Relaxed structures from a DFT study of these cases:
- the reaction Al* + F* + HCOOH(g) → Al(HCOO)* + HF(g) at a top Al atom (originally bonded to 5 F) on α-AlF3(01-12) at its fivefold site
- the reaction Al(HCOO)* + 2 F* → Al vacancy + AlF2(HCOO)(g) at a top Al atom (originally bonded to 5 F) on α-AlF3(01-12) at its fivefold site
- the reaction Al* + 3 F* → Al vacancy + AlF3(g) at a top Al atom (originally bonded to 5 F) on α-AlF3(01-12) at its fivefold site
- the reaction Al* + 3 F* + HCOOH(g) → Al vacancy + AlF2(HCOO)(g) + HF(g) at a top Al atom (originally bonded to 5 F) on α-AlF3(01-12) at its fivefold site
- the vacancy left by removing a top Al atom (originally bonded to 5 F) and 3 F on α-AlF3(01-12) at its fivefold site
- the etch reaction AlF3(s) + HCOOH(g) → AlF2(HCOO)(g) + HF(g) of bulk AlF3 (R-3c)
- a top Al atom (originally bonded to 5 F) carrying 1 HCOO (the surface has 1 F fewer) on α-AlF3(01-12) at its fivefold site

They can include metastable forms and reference structures, such as a clean host or a free molecule. Learned potentials proposed many of the starting structures, and made any amorphous part.

A slab (Al48CF143HO2), relaxed in r2SCAN+rVV10 with the first 56 atoms held:
195
Lattice="13.872 0 0 0.5614 13.8607 0 0 0 30" pbc="T T F"
F 6.68 0.451 6
F 13.616 0.451 6.001
F 3.353 3.916 6
F 10.285 3.914 6.001
F 6.958 7.379 6.001
F 13.898 7.383 6
F 3.633 10.847 6
F 10.57 10.849 6
F 1.965 0.369 7.363
F 8.901 0.369 7.363
F 3.991 1.794 7.396
F 10.927 1.794 7.397
F 5.574 3.834 7.363
F 12.509 3.834 7.362
F 0.663 5.26 7.395
F 7.6 5.259 7.396
F 2.246 7.3 7.363
F 9.181 7.299 7.362
F 4.272 8.725 7.396
F 11.207 8.725 7.395
F 5.854 10.765 7.363
F 12.791 10.765 7.363
F 0.944 12.19 7.396
F 7.88 12.19 7.396
Al 0.153 0.141 7.579
Al 7.089 0.141 7.579
Al 3.762 3.606 7.579
Al 10.697 3.606 7.58
Al 0.434 7.072 7.579
Al 7.37 7.071 7.579
Al 4.042 10.536 7.579
Al 10.978 10.537 7.579
Al 3.605 0.18 7.966
Al 10.541 0.18 7.967
Al 0.277 3.646 7.966
Al 7.214 3.645 7.967
Al 3.886 7.111 7.966
Al 10.822 7.111 7.965
Al 0.559 10.576 7.966
Al 7.494 10.576 7.966
F 6.93 1.913 8.076
F 13.866 1.913 8.076
F 2.002 3.298 8.083
F 8.938 3.297 8.086
F 3.603 5.378 8.076
F 10.539 5.378 8.075
F 5.611 6.763 8.085
F 12.546 6.763 8.082
F 7.211 8.843 8.075
F 14.147 8.843 8.077
F 2.283 10.227 8.084
F 9.219 10.228 8.083
F 3.883 12.308 8.076
F 10.819 12.308 8.077
F 5.891 13.693 8.084
F 12.827 13.693 8.084
F 4.14 3.338 9.419
F 0.812 6.806 9.424
F 7.747 6.809 9.425
F 4.422 10.27 9.423
F 11.353 10.263 9.423
F 1.098 13.727 9.418
F 8.028 13.731 9.42
F 11.058 3.358 9.458
F 3.294 0.604 9.615
F 10.218 0.604 9.607
F 6.917 4.077 9.615
F 13.846 4.069 9.615
F 3.573 7.537 9.615
F 10.514 7.522 9.621
F 7.183 11 9.616
F 14.116 10.999 9.616
F 5.461 0.6 10.882
F 12.394 0.584 10.87
F 0.684 2.008 10.869
F 7.605 2.015 10.872
F 2.136 4.065 10.871
F 9.072 4.064 10.946
F 4.277 5.485 10.88
F 11.215 5.478 10.931
F 5.736 7.535 10.88
F 12.675 7.527 10.882
F 0.947 8.946 10.887
F 7.882 8.95 10.884
F 2.41 10.993 10.878
F 9.345 10.996 10.888
F 4.558 12.412 10.88
F 11.489 12.401 10.853
Al 0.278 0.275 11.129
Al 7.212 0.279 11.134
Al 3.881 3.743 11.135
Al 0.551 7.202 11.143
Al 7.489 7.209 11.143
Al 4.162 10.673 11.139
Al 11.097 10.668 11.141
Al 10.828 3.737 11.221
Al 3.746 0.281 11.348
Al 10.677 0.268 11.323
Al 7.351 3.748 11.349
Al 0.696 10.674 11.35
Al 0.425 3.738 11.352
Al 4.024 7.212 11.351
Al 10.961 7.206 11.364
Al 7.631 10.677 11.352
F 3.493 2.042 11.614
F 10.43 2.014 11.614
F 5.593 3.418 11.59
F 12.56 3.391 11.608
F 7.092 5.515 11.613
F 14.045 5.503 11.618
F 2.272 6.889 11.612
F 9.203 6.895 11.619
F 3.774 8.977 11.615
F 10.709 8.977 11.614
F 5.878 10.355 11.615
F 12.815 10.355 11.616
F 7.379 12.441 11.615
F 14.323 12.438 11.614
F 2.555 13.811 11.612
F 9.486 13.805 11.605
F 6.932 0.746 12.878
F 13.835 0.744 12.864
F 3.588 4.208 12.874
F 7.178 7.681 12.881
F 14.12 7.671 12.879
F 3.852 11.14 12.876
F 10.798 11.147 12.888
F 10.594 4.157 12.962
F 11.606 13.762 13.036
F 4.151 0.003 13.063
F 0.853 3.458 13.061
F 7.671 3.462 13.063
F 4.413 6.944 13.071
F 11.356 6.977 13.082
F 1.087 10.408 13.072
F 8.022 10.403 13.074
F 11.218 2.049 14.173
F 2.138 0.645 14.379
F 4.282 2.141 14.402
F 12.723 4.083 14.375
F 0.959 5.614 14.418
F 7.854 5.614 14.415
F 2.398 7.582 14.419
F 9.33 7.572 14.43
F 4.545 9.079 14.414
F 6.005 11.032 14.425
F 12.947 11.058 14.417
F 1.245 12.543 14.408
F 8.154 12.541 14.383
Al 0.404 0.418 14.499
Al 7.301 0.41 14.528
Al 3.982 3.881 14.525
F 5.719 4.108 14.468
Al 0.655 7.347 14.529
Al 7.592 7.351 14.528
F 11.48 9.093 14.456
Al 4.262 10.814 14.524
Al 11.209 10.828 14.539
F 9.066 0.608 14.552
Al 10.987 3.792 14.71
Al 10.866 0.412 14.805
Al 3.888 0.401 14.899
Al 0.562 3.864 14.906
Al 7.494 3.86 14.899
Al 4.159 7.331 14.912
Al 11.096 7.301 14.925
Al 0.84 10.796 14.91
Al 7.771 10.799 14.908
F 9.24 3.491 14.972
F 5.679 0.07 15.1
F 12.639 0.073 15.065
F 0.262 2.042 15.141
F 7.156 2.044 15.135
F 2.366 3.541 15.095
F 3.843 5.533 15.123
F 10.791 5.527 15.106
F 5.961 7.039 15.105
F 12.908 7.025 15.11
F 0.525 9.002 15.128
F 7.472 9.004 15.14
F 2.637 10.489 15.105
F 9.579 10.535 15.109
F 4.131 12.462 15.124
F 11.106 12.501 15.189
F 3.581 0.818 16.479
O 10.741 1.037 16.518
O 11.272 3.23 16.458
F 7.262 4.245 16.503
F 0.315 4.264 16.501
F 3.868 7.748 16.495
F 10.809 7.734 16.506
F 0.542 11.233 16.487
F 7.494 11.253 16.485
C 11.037 2.153 17.048
H 11.09 2.164 18.14
